Relaxed structures from a DFT study of PH3 adsorbed on Al-terminated RuAl(100)

They can include metastable forms and reference structures, such as a clean host or a free molecule. Learned potentials proposed many of the starting structures, and made any amorphous part.

A slab (Al48H3PRu36), relaxed in rev-vdW-DF2 with the first 48 atoms held:
88
Lattice="10.7907 0 0 -4.1503 9.9606 0 0 0 25" pbc="T T F"
Al 0 0 6
Al 4.15 0.83 6
Al 8.3 1.66 6
Al 1.66 2.49 6
Al 5.81 3.32 6
Al -0.83 4.15 6
Al 3.32 4.98 6
Al 7.471 5.81 6
Al 0.83 6.64 6
Al 4.98 7.471 6
Al -1.66 8.3 6
Al 2.49 9.131 6
Ru 2.075 0.415 7.496
Ru 6.225 1.245 7.496
Ru -0.415 2.075 7.496
Ru 3.735 2.905 7.496
Ru 7.886 3.735 7.496
Ru 1.245 4.565 7.496
Ru 5.395 5.395 7.496
Ru -1.245 6.225 7.496
Ru 2.905 7.056 7.496
Ru 7.055 7.886 7.496
Ru 0.415 8.716 7.496
Ru 4.565 9.546 7.496
Al 0 0 8.993
Al 4.15 0.83 8.993
Al 8.3 1.66 8.993
Al 1.66 2.49 8.993
Al 5.81 3.32 8.993
Al -0.83 4.15 8.993
Al 3.32 4.98 8.993
Al 7.471 5.81 8.993
Al 0.83 6.64 8.993
Al 4.98 7.471 8.993
Al -1.66 8.3 8.993
Al 2.49 9.131 8.993
Ru 2.075 0.415 10.489
Ru 6.225 1.245 10.489
Ru -0.415 2.075 10.489
Ru 3.735 2.905 10.489
Ru 7.886 3.735 10.489
Ru 1.245 4.565 10.489
Ru 5.395 5.395 10.489
Ru -1.245 6.225 10.489
Ru 2.905 7.056 10.489
Ru 7.055 7.886 10.489
Ru 0.415 8.716 10.489
Ru 4.565 9.546 10.489
Al 4.151 0.83 11.965
Al 8.3 1.667 11.967
Al 1.659 2.491 11.965
Al 5.812 3.323 11.969
Al -0.831 4.151 11.969
Al 3.327 4.982 11.968
Al 7.471 5.811 11.976
Al 0.823 6.639 11.968
Al 4.982 7.469 11.969
Al -1.663 8.297 11.969
Al 2.491 9.13 11.965
Al 6.642 9.954 11.969
Ru 2.076 0.419 13.525
Ru 6.224 1.243 13.527
Ru -0.413 2.071 13.53
Ru 3.734 2.903 13.526
Ru 7.884 3.745 13.534
Ru 1.251 4.565 13.525
Ru 5.405 5.398 13.537
Ru -1.257 6.221 13.543
Ru 2.9 7.056 13.529
Ru 7.056 7.873 13.547
Ru 0.418 8.717 13.527
Ru 4.563 9.552 13.524
Al 4.15 0.831 14.793
Al 8.297 1.671 14.787
Al 1.66 2.492 14.793
Al 5.811 3.322 14.791
Al -0.827 4.148 14.788
Al 3.331 4.981 14.787
Al 0.82 6.637 14.787
Al 4.974 7.475 14.785
Al -1.657 8.306 14.783
Al 2.492 9.131 14.793
Al 6.641 9.951 14.788
Al 7.469 5.805 14.885
P 7.47 5.833 17.419
H 7.887 4.679 18.149
H 6.255 6.057 18.132
H -2.527 6.78 18.131

A slab (Al48H3PRu36), relaxed in rev-vdW-DF2 with the first 48 atoms held:
88
Lattice="10.7907 0 0 -4.1503 9.9606 0 0 0 25" pbc="T T F"
Al 0 0 6
Al 4.15 0.83 6
Al 8.3 1.66 6
Al 1.66 2.49 6
Al 5.81 3.32 6
Al -0.83 4.15 6
Al 3.32 4.98 6
Al 7.471 5.81 6
Al 0.83 6.64 6
Al 4.98 7.471 6
Al -1.66 8.3 6
Al 2.49 9.131 6
Ru 2.075 0.415 7.496
Ru 6.225 1.245 7.496
Ru -0.415 2.075 7.496
Ru 3.735 2.905 7.496
Ru 7.886 3.735 7.496
Ru 1.245 4.565 7.496
Ru 5.395 5.395 7.496
Ru -1.245 6.225 7.496
Ru 2.905 7.056 7.496
Ru 7.055 7.886 7.496
Ru 0.415 8.716 7.496
Ru 4.565 9.546 7.496
Al 0 0 8.993
Al 4.15 0.83 8.993
Al 8.3 1.66 8.993
Al 1.66 2.49 8.993
Al 5.81 3.32 8.993
Al -0.83 4.15 8.993
Al 3.32 4.98 8.993
Al 7.471 5.81 8.993
Al 0.83 6.64 8.993
Al 4.98 7.471 8.993
Al -1.66 8.3 8.993
Al 2.49 9.131 8.993
Ru 2.075 0.415 10.489
Ru 6.225 1.245 10.489
Ru -0.415 2.075 10.489
Ru 3.735 2.905 10.489
Ru 7.886 3.735 10.489
Ru 1.245 4.565 10.489
Ru 5.395 5.395 10.489
Ru -1.245 6.225 10.489
Ru 2.905 7.056 10.489
Ru 7.055 7.886 10.489
Ru 0.415 8.716 10.489
Ru 4.565 9.546 10.489
Al 0 0 11.965
Al 4.149 0.837 11.969
Al 8.3 1.661 11.965
Al 1.663 2.494 11.969
Al 5.809 3.321 11.969
Al -0.823 4.152 11.969
Al 3.32 4.979 11.976
Al 7.464 5.809 11.968
Al 0.831 6.639 11.969
Al 4.979 7.468 11.969
Al -1.659 8.3 11.965
Al 2.491 9.124 11.968
Ru 2.074 0.411 13.525
Ru 6.228 1.239 13.524
Ru -0.418 2.073 13.526
Ru 3.734 2.918 13.546
Ru 7.891 3.735 13.529
Ru 1.257 4.569 13.544
Ru 5.385 5.393 13.536
Ru -1.251 6.226 13.525
Ru 2.906 7.045 13.534
Ru 7.057 7.888 13.527
Ru 0.413 8.72 13.53
Ru 4.567 9.547 13.527
Al 0 0 14.794
Al 4.149 0.84 14.788
Al 8.299 1.66 14.793
Al 1.656 2.485 14.783
Al 5.815 3.317 14.786
Al -0.82 4.153 14.788
Al 7.459 5.81 14.788
Al 0.826 6.643 14.787
Al 4.979 7.468 14.791
Al -1.66 8.299 14.793
Al 2.494 9.12 14.787
Al 3.322 4.986 14.885
P 3.312 4.951 17.419
H 2.586 3.942 18.119
H 4.536 4.811 18.138
H 2.809 6.066 18.155

A slab (Al48H3PRu36), relaxed in rev-vdW-DF2 with the first 48 atoms held:
88
Lattice="10.7907 0 0 -4.1503 9.9606 0 0 0 25" pbc="T T F"
Al 0 0 6
Al 4.15 0.83 6
Al 8.3 1.66 6
Al 1.66 2.49 6
Al 5.81 3.32 6
Al -0.83 4.15 6
Al 3.32 4.98 6
Al 7.471 5.81 6
Al 0.83 6.64 6
Al 4.98 7.471 6
Al -1.66 8.3 6
Al 2.49 9.131 6
Ru 2.075 0.415 7.496
Ru 6.225 1.245 7.496
Ru -0.415 2.075 7.496
Ru 3.735 2.905 7.496
Ru 7.886 3.735 7.496
Ru 1.245 4.565 7.496
Ru 5.395 5.395 7.496
Ru -1.245 6.225 7.496
Ru 2.905 7.056 7.496
Ru 7.055 7.886 7.496
Ru 0.415 8.716 7.496
Ru 4.565 9.546 7.496
Al 0 0 8.993
Al 4.15 0.83 8.993
Al 8.3 1.66 8.993
Al 1.66 2.49 8.993
Al 5.81 3.32 8.993
Al -0.83 4.15 8.993
Al 3.32 4.98 8.993
Al 7.471 5.81 8.993
Al 0.83 6.64 8.993
Al 4.98 7.471 8.993
Al -1.66 8.3 8.993
Al 2.49 9.131 8.993
Ru 2.075 0.415 10.489
Ru 6.225 1.245 10.489
Ru -0.415 2.075 10.489
Ru 3.735 2.905 10.489
Ru 7.886 3.735 10.489
Ru 1.245 4.565 10.489
Ru 5.395 5.395 10.489
Ru -1.245 6.225 10.489
Ru 2.905 7.056 10.489
Ru 7.055 7.886 10.489
Ru 0.415 8.716 10.489
Ru 4.565 9.546 10.489
Al 0 0 11.967
Al 4.151 0.83 11.968
Al 8.301 1.66 11.968
Al 1.66 2.49 11.967
Al 5.809 3.32 11.968
Al -0.83 4.151 11.968
Al 3.32 4.98 11.968
Al 7.47 5.81 11.968
Al 0.83 6.639 11.968
Al 4.98 7.47 11.968
Al -1.66 8.301 11.968
Al 2.49 9.131 11.968
Ru 2.075 0.416 13.531
Ru 6.227 1.245 13.533
Ru -0.414 2.076 13.531
Ru 3.734 2.905 13.533
Ru 7.884 3.735 13.532
Ru 1.245 4.563 13.533
Ru 5.396 5.396 13.533
Ru -1.246 6.227 13.533
Ru 2.906 7.056 13.533
Ru 7.055 7.885 13.532
Ru 0.416 8.714 13.532
Ru 4.565 9.545 13.532
Al 0.001 0.001 14.791
Al 4.15 0.829 14.791
Al 8.304 1.661 14.793
Al 1.659 2.489 14.799
Al 5.807 3.32 14.793
Al -0.831 4.15 14.791
Al 3.32 4.98 14.792
Al 7.471 5.81 14.794
Al 0.831 6.637 14.793
Al 4.98 7.471 14.794
Al -1.661 8.304 14.793
Al 2.49 9.131 14.794
H 1.985 3.015 17.328
H 2.024 1.046 17.987
H 0.24 2.092 17.97
P 1.553 2.296 18.502

A slab (Al48H3PRu36), relaxed in rev-vdW-DF2 with the first 48 atoms held:
88
Lattice="10.7907 0 0 -4.1503 9.9606 0 0 0 25" pbc="T T F"
Al 0 0 6
Al 4.15 0.83 6
Al 8.3 1.66 6
Al 1.66 2.49 6
Al 5.81 3.32 6
Al -0.83 4.15 6
Al 3.32 4.98 6
Al 7.471 5.81 6
Al 0.83 6.64 6
Al 4.98 7.471 6
Al -1.66 8.3 6
Al 2.49 9.131 6
Ru 2.075 0.415 7.496
Ru 6.225 1.245 7.496
Ru -0.415 2.075 7.496
Ru 3.735 2.905 7.496
Ru 7.886 3.735 7.496
Ru 1.245 4.565 7.496
Ru 5.395 5.395 7.496
Ru -1.245 6.225 7.496
Ru 2.905 7.056 7.496
Ru 7.055 7.886 7.496
Ru 0.415 8.716 7.496
Ru 4.565 9.546 7.496
Al 0 0 8.993
Al 4.15 0.83 8.993
Al 8.3 1.66 8.993
Al 1.66 2.49 8.993
Al 5.81 3.32 8.993
Al -0.83 4.15 8.993
Al 3.32 4.98 8.993
Al 7.471 5.81 8.993
Al 0.83 6.64 8.993
Al 4.98 7.471 8.993
Al -1.66 8.3 8.993
Al 2.49 9.131 8.993
Ru 2.075 0.415 10.489
Ru 6.225 1.245 10.489
Ru -0.415 2.075 10.489
Ru 3.735 2.905 10.489
Ru 7.886 3.735 10.489
Ru 1.245 4.565 10.489
Ru 5.395 5.395 10.489
Ru -1.245 6.225 10.489
Ru 2.905 7.056 10.489
Ru 7.055 7.886 10.489
Ru 0.415 8.716 10.489
Ru 4.565 9.546 10.489
Al 4.173 0.833 11.994
Al 8.279 1.657 11.987
Al 1.668 2.495 11.961
Al 5.817 3.296 11.995
Al -0.831 4.15 11.96
Al 3.319 4.969 11.958
Al 7.474 5.808 11.958
Al 0.829 6.645 11.96
Al 4.981 7.479 11.956
Al -1.654 8.3 11.961
Al 2.481 9.152 11.995
Al 6.631 9.959 11.956
Ru 2.046 0.409 13.497
Ru -0.396 2.08 13.509
Ru 3.748 2.898 13.529
Ru 7.886 3.729 13.524
Ru 1.241 4.566 13.521
Ru 5.397 5.411 13.492
Ru -1.243 6.226 13.504
Ru 2.909 7.038 13.495
Ru 7.061 7.887 13.516
Ru 0.42 8.725 13.534
Ru 4.558 9.551 13.52
Ru 6.225 1.245 13.758
Al 4.014 0.802 14.846
Al 8.39 1.679 14.817
Al 1.679 2.498 14.78
Al -0.839 4.157 14.782
Al 3.326 4.974 14.772
Al 7.476 5.81 14.773
Al 0.829 6.646 14.778
Al 4.983 7.471 14.769
Al -1.651 8.296 14.779
Al 6.621 9.952 14.781
Al 5.802 3.452 14.875
Al 2.53 9.004 14.873
P 6.06 1.209 16.259
H 5.851 2.885 16.516
H 2.363 9.555 16.517
H 7.397 1.483 16.837
